Relaxed point defects in Y2InN (Cmcm)

Each is one defect in a periodic cell, named by the atoms that it adds and removes. Nearby atoms may have rearranged, and its site needn't be the most stable one. Unless it was free, the lattice is the bulk crystal's, which may come from another functional.

One N vacancy (In12N11Y24, net moment 8.1 μB), relaxed in r2SCAN:
47
Lattice="0 0 9.6442 5.2999 -9.6333 0 21.1995 -19.2666 0" pbc="T T T"
Y 23.05 -23.307 1.206
In 19.437 -20.085 1.206
Y 14.024 -17.159 1.206
Y 17.776 -17.159 1.206
N 12.346 -15.429 1.206
Y 10.6 -13.719 1.206
Y 14.049 -13.673 1.206
In 7.062 -10.452 1.206
In 10.6 -10.449 1.206
Y 5.3 -7.424 1.206
N 3.553 -5.796 1.206
N 22.977 -23.128 3.61
Y 21.2 -21.479 3.592
In 19.453 -18.452 3.632
In 15.9 -18.404 3.601
Y 12.37 -15.182 3.62
N 10.6 -13.498 3.62
N 14.122 -13.495 3.61
Y 8.844 -11.825 3.608
Y 12.355 -11.825 3.608
In 7.046 -8.819 3.632
Y 3.53 -5.549 3.62
Y 15.9 -15.151 3.663
Y 22.975 -23.338 6.028
In 19.431 -20.105 6.028
Y 14.127 -17.073 6.028
Y 17.673 -17.073 6.028
N 12.364 -15.399 6.028
N 15.9 -15.386 6.028
Y 10.6 -13.707 6.028
Y 14.124 -13.704 6.028
In 7.069 -10.472 6.028
In 10.6 -10.443 6.028
Y 5.3 -7.422 6.028
N 3.536 -5.766 6.028
N 22.977 -23.128 8.445
In 19.453 -18.452 8.423
Y 12.37 -15.182 8.435
Y 15.9 -15.151 8.392
N 10.6 -13.498 8.435
N 14.122 -13.495 8.445
Y 8.844 -11.825 8.447
Y 12.355 -11.825 8.447
In 7.046 -8.819 8.423
Y 3.53 -5.549 8.435
Y 21.2 -21.479 8.463
In 15.9 -18.404 8.454
